Relaxed structures from a DFT study of interstitial C near the interface of SiO2 on the polar faces of 4H-SiC

They can include metastable forms and reference structures, such as a clean host or a free molecule. Learned potentials proposed many of the starting structures, and made any amorphous part.

A periodic cell (C92H8O63Si120, charge -2), relaxed in r2SCAN:
283
Lattice="11.0972 0 0 -0.4268 11.089 0 -0.8096 0.6209 25.9901" pbc="T T T"
C 4.931 1.654 0.64
C 4.077 4.65 0.611
C 10.841 0.147 0.748
C 10.005 3.088 0.733
C 6.15 6.879 0.719
C 3.161 7.643 0.655
C 8.27 9.047 0.696
C 7.948 1.053 0.752
C 1.89 2.417 0.751
C 7.03 3.913 0.8
C 9.213 6.066 0.819
C 0.176 8.313 0.818
C 5.297 9.829 0.791
C 2.303 10.585 0.757
C 1.043 5.381 0.851
Si 2.71 5.865 1.213
Si 6.589 2.196 1.349
Si 3.623 2.923 1.251
Si 0.628 3.702 1.28
Si 5.738 5.148 1.331
Si 7.871 7.324 1.33
Si 4.861 8.096 1.338
Si 1.885 8.834 1.343
Si 7.027 10.336 1.27
Si 4.024 11.062 1.345
Si 1.453 0.703 1.362
Si 8.749 4.337 1.381
Si -0.156 6.561 1.412
Si 9.986 9.521 1.36
Si 9.638 1.41 1.466
C 6.593 2.169 3.244
C 3.622 2.911 3.181
C 0.618 3.623 3.238
C 5.746 5.133 3.231
C 2.797 5.877 3.195
C 7.884 7.336 3.23
C 4.885 8.091 3.231
C 1.906 8.825 3.241
C 7.036 10.328 3.194
C 4.034 11.053 3.238
C 1.467 0.689 3.254
C 9.604 1.414 3.314
C 8.744 4.371 3.266
C -0.227 6.608 3.308
C 9.999 9.547 3.253
Si 6.17 0.445 3.85
Si 3.182 1.196 3.847
Si 5.311 3.406 3.845
Si 2.335 4.154 3.806
Si 1.502 7.082 3.85
Si 6.599 8.584 3.826
Si 0.214 1.931 3.895
Si 8.305 2.653 3.877
Si 10.463 4.867 3.868
Si 7.455 5.61 3.852
Si 4.464 6.361 3.851
Si 9.592 7.822 3.878
Si 3.608 9.321 3.857
Si 0.62 10.046 3.865
Si 8.732 10.776 3.878
C 2.348 4.136 5.738
C 6.599 8.579 5.737
C 6.173 0.429 5.753
C 3.187 1.182 5.76
C 0.204 1.909 5.788
C 8.303 2.644 5.769
C 5.319 3.394 5.753
C 10.451 4.862 5.768
C 7.456 5.61 5.753
C 4.475 6.36 5.758
C 1.5 7.089 5.759
C 9.586 7.828 5.775
C 3.614 9.316 5.763
C 0.625 10.043 5.771
C 8.729 10.772 5.772
Si 1.483 0.681 6.39
Si 9.586 1.409 6.373
Si 6.592 2.15 6.369
Si 3.615 2.905 6.376
Si 0.645 3.64 6.367
Si 8.74 4.373 6.362
Si 5.744 5.124 6.362
Si 2.771 5.856 6.372
Si -0.211 6.592 6.357
Si 7.874 7.342 6.358
Si 4.896 8.081 6.37
Si 1.911 8.81 6.379
Si 10.014 9.547 6.387
Si 7.022 10.291 6.382
Si 4.041 11.037 6.38
C -0.208 6.59 8.245
C 7.869 7.34 8.241
C 1.485 0.679 8.289
C 9.584 1.399 8.255
C 6.59 2.134 8.26
C 3.621 2.893 8.285
C 0.65 3.635 8.257
C 8.739 4.363 8.25
C 5.738 5.117 8.251
C 2.768 5.849 8.281
C 4.896 8.076 8.271
C 1.913 8.807 8.278
C 10.018 9.546 8.28
C 7.022 10.289 8.284
C 4.042 11.029 8.286
Si 10.046 3.113 8.844
Si 7.002 3.863 8.836
Si 9.17 6.119 8.822
Si 7.883 0.925 8.909
Si 4.891 1.658 8.93
Si 1.917 2.408 8.914
Si 4.042 4.615 8.91
Si 1.059 5.354 8.899
Si 6.172 6.838 8.886
Si 3.196 7.575 8.907
Si 0.204 8.308 8.892
Si 8.305 9.053 8.896
Si 5.317 9.793 8.916
Si 2.338 10.531 8.907
Si -0.657 11.274 8.901
C 10.057 3.094 10.71
C 6.993 3.847 10.692
C 9.169 6.118 10.675
C 7.886 0.923 10.827
C 1.915 2.41 10.825
C 4.047 4.61 10.821
C 1.059 5.344 10.814
C 6.173 6.831 10.787
C 3.201 7.573 10.815
C 0.2 8.297 10.789
C 8.304 9.045 10.795
C 5.318 9.786 10.825
C 2.334 10.527 10.799
C -0.661 11.276 10.799
C 4.89 1.65 10.864
Si 8.74 4.353 11.103
Si 1.48 0.677 11.403
Si 0.61 3.621 11.444
Si 5.779 5.092 11.389
Si 2.774 5.848 11.441
Si -0.25 6.561 11.39
Si 7.89 7.298 11.384
Si 1.905 8.801 11.413
Si 10.02 9.543 11.393
Si 7.03 10.278 11.436
Si 9.594 1.425 11.453
Si 6.613 2.162 11.452
Si 3.611 2.899 11.488
Si 4.908 8.061 11.459
Si 4.028 10.998 11.473
C 8.745 4.331 12.83
C 1.484 0.673 13.261
C 5.824 5.073 13.273
C 2.794 5.859 13.342
C -0.277 6.527 13.293
C 7.909 7.263 13.28
C 1.886 8.792 13.289
C 10.024 9.552 13.265
C 7.032 10.269 13.323
C 9.591 1.444 13.441
C 6.626 2.167 13.393
C 3.593 2.912 13.446
C 0.571 3.618 13.394
C 4.925 8.049 13.403
C 4.024 10.973 13.394
Si 7.644 5.432 13.803
Si 9.605 7.807 13.843
Si 8.363 2.872 13.891
Si 10.205 4.786 13.85
Si 4.562 6.293 13.923
Si 1.429 7.066 13.887
Si 0.626 10.04 13.88
Si 8.736 10.764 13.94
Si 6.176 0.41 13.955
Si 3.17 1.141 13.957
Si 0.236 1.869 13.992
Si 5.352 3.406 13.966
Si 2.261 4.188 14.001
Si 6.668 8.516 13.957
Si 3.563 9.207 14.036
C 8.73 4.403 15.155
H 1.265 7.141 15.331
O 9.547 7.926 15.474
O 0.676 10.205 15.524
O 2.966 1.018 15.588
O 5.495 3.615 15.599
O 2.019 4.474 15.6
O 4.799 6.159 15.553
O 6.989 8.534 15.589
O 8.734 10.487 15.573
O 5.638 11.444 15.566
O 0.445 1.656 15.652
O 3.335 8.921 15.652
Si 8.484 8.972 16.136
Si 1.541 0.533 16.221
H 8.713 4.443 16.241
Si 5.176 4.906 16.531
Si 2.375 5.114 17.049
Si 6.244 0.656 17.128
H 10.414 1.702 17.106
O 2.414 6.729 17.068
Si 3.069 8.217 17.114
O 7.452 1.717 17.265
O 3.856 4.578 17.4
O 4.901 1.335 17.721
O 6.274 5.25 17.657
O 8.739 8.869 17.698
O 4.526 8.142 17.795
O 6.123 10.315 17.836
O 1.219 11.471 17.813
O 9.993 1.397 17.92
O 2.066 9.079 18.037
O 1.393 4.468 18.146
Si 8.597 2.044 18.364
O 8.738 3.662 18.506
Si 5.58 9.011 18.647
O 8.923 6.371 18.674
Si 8.379 7.883 18.929
Si 1.45 10.285 18.93
Si 4.527 2.14 19.083
O 2.957 2.486 19.069
O 6.766 7.988 19.051
O 5.46 3.413 19.33
Si 5.888 4.967 19.258
Si 1.855 3.597 19.461
Si 8.726 4.964 19.481
O 0.012 9.995 19.585
O 8.108 1.304 19.718
H 4.87 5.877 19.76
O 0.517 2.872 20.003
O 4.867 9.556 19.971
O 7.249 5.093 20.133
O 9.07 8.463 20.243
O 2.479 10.61 20.156
O 4.901 1.14 20.284
O 2.576 4.586 20.512
O 9.858 4.761 20.61
Si 4.025 10.731 20.676
Si 10.095 9.587 20.788
O 2.485 6.792 20.852
Si 8.638 1.047 21.229
Si -0.447 3.441 21.192
C 2.13 5.716 21.254
O 9.185 10.839 21.28
O 9.543 2.338 21.588
O -0.135 8.923 21.96
O 7.316 0.889 22.172
O 4.485 10.659 22.224
O 0.524 3.9 22.361
Si 0.013 7.548 22.848
Si 0.982 5.438 22.875
Si 5.585 11.533 23.063
O 9.517 7.123 23.165
O 5.193 1.623 23.779
O 2.292 5.615 23.897
O 8.435 4.481 24.052
O 0.949 8.063 24.137
O 4.013 3.752 24.229
O -0.211 5.263 24.188
Si 9.397 5.858 24.217
O 9.66 2.079 24.281
O 4.99 6.009 24.349
O 3.868 8.207 24.293
O 6.631 8.257 24.307
O 2.36 10.132 24.348
O 8.672 10.426 24.326
O 6.125 10.671 24.304
O -0.032 11.319 24.319
O 2.616 1.59 24.361
Si 4.052 2.248 24.733
Si 3.588 5.209 24.727
Si 5.254 7.532 24.839
Si 2.348 8.563 24.783
Si 7.292 9.689 24.833
Si 10.02 0.602 24.87
Si 1.473 11.339 24.899
Si 8.681 3.177 25.005
O 7.37 2.15 25.341
O 8.629 6.712 25.385
H 1.031 3.044 25.643
H 6.236 4.541 25.695
H -0.636 8.867 25.714
H 4.447 10.447 25.689

A periodic cell (C92H8O63Si120, charge -2), relaxed in r2SCAN:
283
Lattice="11.0972 0 0 -0.4268 11.089 0 -0.8096 0.6209 25.9901" pbc="T T T"
C 4.066 4.644 0.492
C 4.936 1.643 0.64
C 3.174 7.641 0.613
C 10.854 0.122 0.748
C 7.965 1.061 0.724
C 1.893 2.396 0.747
C 0.982 5.312 0.722
C 6.164 6.873 0.685
C 8.281 9.04 0.686
C 2.32 10.576 0.749
C 10.017 3.067 0.767
C 7.034 3.905 0.768
C 9.19 6.079 0.795
C 0.187 8.301 0.792
C 5.308 9.826 0.773
Si 3.632 2.909 1.228
Si 2.77 5.866 1.165
Si 6.595 2.19 1.342
Si 5.735 5.143 1.291
Si 7.858 7.333 1.338
Si 4.882 8.091 1.328
Si 1.899 8.831 1.33
Si 7.039 10.332 1.265
Si 1.46 0.678 1.374
Si 0.61 3.586 1.377
Si 8.742 4.329 1.371
Si -0.221 6.597 1.427
Si 9.986 9.511 1.367
Si 4.037 11.054 1.355
Si 9.644 1.378 1.484
C 2.757 5.846 3.117
C 6.594 2.155 3.225
C 3.62 2.903 3.158
C 8.74 4.36 3.247
C 5.731 5.116 3.189
C 7.878 7.322 3.222
C 4.88 8.079 3.209
C 1.909 8.807 3.22
C 10.002 9.529 3.25
C 7.039 10.312 3.182
C 4.038 11.042 3.232
C 1.472 0.67 3.253
C 9.603 1.396 3.318
C 0.621 3.613 3.252
C -0.22 6.579 3.277
Si 3.185 1.179 3.849
Si 5.312 3.388 3.83
Si 2.339 4.13 3.814
Si 7.44 5.595 3.845
Si 4.45 6.345 3.808
Si 1.5 7.069 3.842
Si 6.591 8.574 3.824
Si 6.176 0.428 3.851
Si 0.212 1.898 3.902
Si 8.299 2.633 3.88
Si 10.451 4.847 3.88
Si 9.585 7.807 3.874
Si 3.61 9.309 3.856
Si 0.624 10.027 3.87
Si 8.726 10.758 3.885
C 6.169 0.407 5.746
C 5.311 3.369 5.737
C 2.344 4.113 5.728
C 7.443 5.587 5.738
C 4.453 6.331 5.72
C 1.493 7.064 5.739
C 6.591 8.553 5.729
C 3.184 1.16 5.754
C 0.2 1.886 5.784
C 8.297 2.624 5.762
C 10.442 4.84 5.761
C 9.584 7.797 5.761
C 3.607 9.291 5.752
C 0.622 10.018 5.767
C 8.724 10.745 5.77
Si 1.483 0.659 6.396
Si 9.578 1.387 6.378
Si 6.587 2.129 6.371
Si 3.612 2.882 6.379
Si 0.641 3.62 6.374
Si 8.727 4.352 6.364
Si 5.731 5.101 6.353
Si 2.76 5.834 6.374
Si -0.214 6.569 6.365
Si 7.865 7.317 6.356
Si 4.885 8.057 6.363
Si 1.909 8.788 6.382
Si 10.011 9.522 6.389
Si 7.014 10.269 6.387
Si 4.037 11.014 6.382
C 8.734 4.355 8.248
C 5.73 5.109 8.241
C -0.21 6.58 8.246
C 7.866 7.328 8.237
C 1.482 0.667 8.29
C 9.579 1.39 8.256
C 6.584 2.124 8.259
C 3.616 2.884 8.285
C 0.647 3.625 8.257
C 2.762 5.838 8.277
C 4.889 8.062 8.263
C 1.911 8.793 8.278
C 10.014 9.534 8.278
C 7.018 10.275 8.283
C 4.037 11.019 8.284
Si 6.996 3.856 8.836
Si 9.166 6.111 8.828
Si 7.877 0.915 8.911
Si 4.885 1.649 8.938
Si 1.913 2.399 8.921
Si 10.042 3.106 8.851
Si 4.038 4.608 8.916
Si 1.056 5.344 8.906
Si 6.167 6.83 8.886
Si 3.193 7.562 8.913
Si 0.202 8.301 8.898
Si 8.3 9.044 8.899
Si 5.312 9.782 8.915
Si 2.334 10.521 8.912
Si -0.661 11.264 8.905
C 10.055 3.1 10.715
C 6.992 3.852 10.692
C 9.166 6.12 10.682
C 7.884 0.926 10.828
C 1.914 2.412 10.832
C 4.043 4.612 10.827
C 1.057 5.345 10.823
C 6.173 6.831 10.788
C 3.198 7.57 10.824
C 0.2 8.299 10.791
C 8.302 9.048 10.796
C 5.314 9.786 10.825
C 2.332 10.527 10.806
C -0.662 11.274 10.799
C 4.886 1.65 10.868
Si 8.737 4.356 11.115
Si 1.476 0.678 11.413
Si 5.776 5.091 11.395
Si -0.255 6.563 11.402
Si 7.889 7.301 11.393
Si 1.901 8.8 11.42
Si 10.018 9.543 11.397
Si 7.027 10.279 11.438
Si 9.597 1.428 11.455
Si 6.608 2.167 11.453
Si 3.608 2.901 11.501
Si 0.607 3.62 11.463
Si 2.77 5.844 11.458
Si 4.907 8.059 11.464
Si 4.025 10.999 11.477
C 8.741 4.332 12.842
C 1.481 0.669 13.274
C 5.818 5.072 13.278
C -0.283 6.53 13.304
C 7.904 7.266 13.293
C 1.881 8.788 13.299
C 10.019 9.555 13.271
C 7.026 10.272 13.33
C 9.588 1.449 13.437
C 6.622 2.17 13.39
C 0.568 3.62 13.422
C 2.784 5.852 13.371
C 4.923 8.048 13.411
C 4.022 10.973 13.404
C 3.583 2.913 13.471
Si 7.637 5.435 13.815
Si 9.6 7.811 13.85
Si 8.358 2.869 13.903
Si 10.201 4.79 13.867
Si 4.557 6.292 13.927
Si 1.42 7.066 13.905
Si 0.621 10.037 13.889
Si 8.733 10.775 13.932
Si 6.174 0.417 13.958
Si 3.166 1.138 13.968
Si 0.229 1.866 13.997
Si 5.349 3.404 13.962
Si 6.665 8.521 13.967
Si 3.56 9.207 14.036
Si 2.249 4.188 14.055
C 8.722 4.402 15.165
H 1.256 7.139 15.352
O 9.541 7.944 15.486
O 0.672 10.198 15.539
O 6.065 0.394 15.577
O 2.959 1.013 15.604
O 5.505 3.611 15.601
O 4.796 6.157 15.561
O 6.992 8.562 15.606
O 8.737 10.518 15.57
O 0.428 1.643 15.666
O 2.01 4.461 15.68
O 3.334 8.925 15.655
Si 8.491 9.006 16.135
Si 1.532 0.529 16.231
H 8.703 4.446 16.25
Si 5.191 4.904 16.522
Si 6.246 0.722 17.129
H 10.4 1.691 17.117
Si 2.406 5.12 17.119
O 2.447 6.734 17.097
Si 3.076 8.232 17.117
O 7.461 1.777 17.273
O 3.894 4.567 17.427
O 4.911 1.421 17.73
O 6.287 5.261 17.653
O 8.762 8.962 17.705
O 4.545 8.173 17.785
O 1.208 11.482 17.831
O 6.112 10.39 17.868
O 9.999 1.496 17.977
O 2.086 9.111 18.039
O 1.52 4.547 18.345
Si 8.595 2.164 18.358
O 8.747 3.784 18.46
Si 5.588 9.053 18.632
O 8.95 6.48 18.684
Si 8.404 7.986 18.938
Si 1.464 10.296 18.948
O 6.79 8.053 19.045
Si 4.557 2.176 19.12
O 2.98 2.507 19.186
Si 5.887 5.011 19.246
O 5.465 3.461 19.401
Si 8.719 5.067 19.454
Si 1.906 3.618 19.635
H 4.855 5.921 19.731
O 0.041 10.056 19.661
O 8.083 1.531 19.758
O 4.866 9.544 19.976
O 7.245 5.183 20.117
O 0.523 2.953 20.166
O 2.504 10.643 20.166
O 4.963 1.139 20.282
O 1.478 7.276 20.344
O 9.063 8.575 20.276
O 9.828 4.859 20.602
Si 4.053 10.741 20.668
Si 10.055 9.734 20.815
O 2.553 4.43 20.901
Si 8.611 1.212 21.248
O 9.16 11.017 21.221
Si -0.501 3.59 21.268
C 1.168 6.827 21.477
O 9.502 2.493 21.702
Si 1.736 5.171 22.117
O 7.306 0.974 22.191
O -0.347 9.184 22.165
O 4.517 10.65 22.216
O 0.437 4.19 22.46
Si 0.171 7.756 22.727
Si 5.604 11.524 23.063
O 9.996 6.818 23.186
O 2.52 5.458 23.516
O 5.187 1.551 23.826
O 1.141 7.959 24.032
O 8.861 4.483 24.079
O 4.177 3.714 24.227
O 9.757 2.046 24.3
O 5.071 6.017 24.286
O 3.937 8.215 24.258
O 6.677 8.261 24.261
O 2.396 10.153 24.32
O 8.71 10.396 24.313
O 6.171 10.663 24.288
O 0.003 11.267 24.323
O 2.608 1.625 24.363
Si 9.618 5.903 24.459
Si 3.688 5.177 24.611
Si 4.072 2.22 24.758
Si 5.317 7.533 24.813
Si 2.441 8.595 24.761
Si 7.324 9.681 24.828
Si 1.501 11.348 24.903
Si 9.634 11.643 24.881
Si 8.801 3.147 25.035
O 7.439 2.175 25.307
O -0.074 5.684 25.277
O 8.569 6.79 25.335
H 1.002 3.032 25.642
H 6.254 4.51 25.663
H -0.643 8.873 25.687
H 4.462 10.461 25.671

A periodic cell (C92H8O63Si120), relaxed in r2SCAN:
283
Lattice="11.0972 0 0 -0.4268 11.089 0 -0.8096 0.6209 25.9901" pbc="T T T"
C 4.049 4.645 0.611
C 10.811 0.149 0.749
C 4.907 1.646 0.65
C 9.967 3.093 0.728
C 6.119 6.878 0.716
C 3.129 7.643 0.655
C 8.243 9.046 0.698
C 7.913 1.05 0.762
C 1.861 2.414 0.754
C 6.999 3.912 0.805
C 1.009 5.378 0.82
C 9.175 6.071 0.835
C 0.147 8.315 0.816
C 5.268 9.826 0.786
C 2.275 10.584 0.751
Si 2.679 5.864 1.223
Si 3.595 2.912 1.266
Si 0.595 3.695 1.291
Si 5.714 5.148 1.347
Si 7.837 7.33 1.345
Si 4.834 8.097 1.347
Si 6.996 10.334 1.281
Si 1.424 0.7 1.372
Si 6.562 2.194 1.368
Si 8.713 4.337 1.398
Si -0.188 6.564 1.418
Si 1.854 8.838 1.352
Si 9.957 9.524 1.37
Si 3.997 11.056 1.357
Si 9.605 1.409 1.474
C 3.597 2.909 3.182
C 0.592 3.625 3.232
C 5.719 5.132 3.233
C 2.766 5.875 3.186
C 7.856 7.336 3.233
C 4.858 8.09 3.231
C 1.881 8.825 3.24
C 7.009 10.327 3.196
C 4.008 11.05 3.24
C 1.442 0.688 3.255
C 9.578 1.415 3.315
C 6.567 2.169 3.251
C 8.717 4.372 3.27
C -0.251 6.606 3.302
C 9.974 9.547 3.254
Si 2.31 4.151 3.812
Si 6.573 8.585 3.835
Si 6.145 0.444 3.859
Si 3.158 1.193 3.855
Si 0.189 1.929 3.899
Si 8.279 2.653 3.888
Si 5.286 3.405 3.855
Si 10.437 4.867 3.876
Si 7.429 5.611 3.862
Si 4.437 6.361 3.855
Si 1.476 7.083 3.855
Si 9.566 7.822 3.882
Si 3.583 9.321 3.865
Si 0.594 10.046 3.873
Si 8.706 10.776 3.885
C 2.325 4.136 5.736
C 6.577 8.578 5.739
C 6.152 0.428 5.755
C 3.166 1.182 5.761
C 0.183 1.91 5.787
C 8.281 2.644 5.772
C 5.297 3.394 5.756
C 10.43 4.862 5.768
C 7.434 5.61 5.755
C 4.45 6.359 5.756
C 1.478 7.089 5.757
C 9.566 7.826 5.774
C 3.592 9.315 5.764
C 0.604 10.043 5.772
C 8.707 10.772 5.773
Si 1.462 0.681 6.393
Si 9.566 1.409 6.377
Si 6.571 2.149 6.373
Si 3.594 2.904 6.38
Si 0.624 3.64 6.371
Si 8.719 4.373 6.367
Si 5.721 5.124 6.366
Si 2.749 5.856 6.376
Si -0.232 6.592 6.362
Si 7.853 7.341 6.362
Si 4.873 8.081 6.374
Si 1.89 8.81 6.384
Si 9.993 9.546 6.39
Si 7.002 10.29 6.387
Si 4.02 11.036 6.385
C -0.225 6.59 8.247
C 7.852 7.34 8.243
C 1.467 0.678 8.29
C 9.567 1.399 8.257
C 6.573 2.134 8.261
C 3.603 2.893 8.285
C 0.632 3.635 8.257
C 8.722 4.364 8.252
C 5.721 5.118 8.252
C 2.749 5.85 8.281
C 4.878 8.075 8.272
C 1.896 8.807 8.28
C 10.001 9.545 8.282
C 7.005 10.288 8.286
C 4.024 11.028 8.287
Si 10.03 3.113 8.844
Si 6.985 3.864 8.836
Si 9.153 6.12 8.824
Si 7.866 0.924 8.909
Si 4.874 1.658 8.928
Si 1.899 2.408 8.914
Si 4.026 4.616 8.909
Si 1.042 5.354 8.9
Si 6.155 6.838 8.887
Si 3.179 7.575 8.907
Si 0.187 8.308 8.894
Si 8.288 9.053 8.897
Si 5.301 9.792 8.916
Si 2.321 10.531 8.908
Si -0.674 11.274 8.902
C 10.043 3.095 10.711
C 6.98 3.849 10.693
C 9.156 6.119 10.678
C 7.874 0.923 10.826
C 1.901 2.409 10.825
C 4.034 4.611 10.821
C 1.046 5.344 10.816
C 6.161 6.831 10.79
C 3.188 7.573 10.818
C 0.188 8.297 10.791
C 8.292 9.045 10.797
C 5.306 9.786 10.827
C 2.321 10.527 10.802
C -0.674 11.276 10.801
C 4.877 1.65 10.862
Si 8.727 4.355 11.102
Si 1.466 0.676 11.404
Si 9.582 1.426 11.448
Si 6.602 2.163 11.444
Si 0.596 3.621 11.441
Si 5.766 5.092 11.387
Si 2.761 5.848 11.436
Si -0.262 6.561 11.389
Si 7.878 7.299 11.385
Si 1.892 8.8 11.411
Si 10.008 9.543 11.393
Si 7.019 10.277 11.432
Si 3.598 2.898 11.477
Si 4.897 8.061 11.457
Si 4.017 10.998 11.467
C 8.735 4.333 12.829
C 1.475 0.671 13.269
C 5.813 5.073 13.279
C 2.785 5.858 13.343
C -0.285 6.528 13.297
C 7.9 7.265 13.288
C 1.879 8.791 13.293
C 10.015 9.553 13.27
C 7.025 10.269 13.324
C 9.581 1.447 13.44
C 6.617 2.167 13.388
C 3.583 2.91 13.437
C 0.562 3.619 13.402
C 4.918 8.049 13.411
C 4.019 10.975 13.395
Si 10.194 4.789 13.849
Si 7.636 5.434 13.802
Si 9.597 7.807 13.843
Si 6.174 0.411 13.941
Si 3.165 1.143 13.947
Si 8.354 2.874 13.885
Si 5.34 3.4 13.949
Si 4.552 6.292 13.918
Si 1.421 7.065 13.883
Si 0.617 10.036 13.88
Si 8.729 10.77 13.933
Si 0.223 1.869 13.988
Si 2.258 4.182 13.98
Si 6.663 8.519 13.961
Si 3.558 9.213 14.021
C 8.719 4.403 15.154
H 1.269 7.13 15.334
O 9.547 7.931 15.48
O 0.683 10.197 15.534
O 2.969 1.033 15.589
O 5.463 3.59 15.596
O 2.049 4.46 15.606
O 4.772 6.145 15.565
O 6.989 8.548 15.602
O 8.734 10.506 15.574
O 5.659 11.447 15.562
O 0.43 1.648 15.661
O 3.335 8.94 15.651
Si 8.491 8.987 16.125
Si 1.545 0.534 16.2
H 8.702 4.444 16.239
Si 5.186 4.888 16.511
H 10.374 1.546 17.048
Si 2.421 5.148 17.003
Si 6.294 0.683 17.102
O 2.42 6.749 17.114
Si 3.088 8.244 17.098
O 7.507 1.739 17.253
O 3.877 4.602 17.442
O 6.32 5.19 17.625
O 4.972 1.427 17.694
O 8.763 8.909 17.696
O 4.547 8.15 17.782
O 1.241 11.502 17.809
O 10.037 1.397 17.947
O 6.129 10.361 17.868
O 1.429 4.493 18.146
O 2.096 9.091 18.059
Si 8.647 2.083 18.344
O 8.841 3.702 18.461
Si 5.603 9.023 18.629
O 8.983 6.41 18.686
Si 8.412 7.921 18.917
Si 1.477 10.314 18.917
O 6.796 8.002 19.035
Si 4.616 2.147 19.081
O 3.005 2.457 19.098
Si 5.965 4.996 19.225
Si 1.775 3.422 19.274
O 5.387 3.498 19.438
Si 8.796 4.987 19.448
O 0.047 10.025 19.598
O 8.118 1.455 19.742
H 5.011 5.991 19.689
O 0.507 2.801 19.979
O 4.864 9.523 19.965
O 7.32 5.074 20.108
O 2.505 10.649 20.147
O 9.094 8.498 20.245
O 4.97 1.126 20.256
C 2.638 4.572 20.635
O 9.926 4.757 20.594
Si 4.058 10.726 20.661
Si 10.08 9.665 20.761
Si 8.623 1.116 21.241
Si -0.428 3.436 21.178
O 9.166 10.911 21.225
O 3.321 5.195 21.268
O 9.585 2.371 21.652
O -0.189 9.056 22.007
O 0.696 6.46 22.104
O 7.311 0.936 22.177
O 0.731 3.868 22.241
O 4.504 10.657 22.207
Si -0.047 7.709 22.861
Si 5.585 11.537 23.067
Si 0.877 5.22 23.156
O 9.561 7.1 23.198
O 5.166 1.604 23.77
O 2.29 5.433 23.859
O 8.358 4.483 24.047
O 0.954 7.955 24.123
O 4.067 3.729 24.243
O -0.332 5.128 24.208
Si 9.293 5.849 24.244
O 9.605 2.091 24.283
O 4.946 6.023 24.324
O 3.828 8.206 24.281
O 6.601 8.257 24.301
O 2.256 10.107 24.31
O 8.657 10.419 24.323
O 6.12 10.671 24.297
O -0.066 11.366 24.306
O 2.609 1.586 24.355
Si 4.051 2.223 24.757
Si 3.612 5.164 24.767
Si 5.222 7.541 24.846
Si 2.324 8.566 24.804
Si 7.275 9.686 24.844
Si 9.983 0.612 24.879
Si 1.434 11.35 24.902
Si 8.614 3.17 25.021
O 7.312 2.149 25.343
O 8.58 6.722 25.392
H 1.009 3.018 25.647
H 6.208 4.534 25.7
H -0.674 8.88 25.712
H 4.421 10.447 25.683
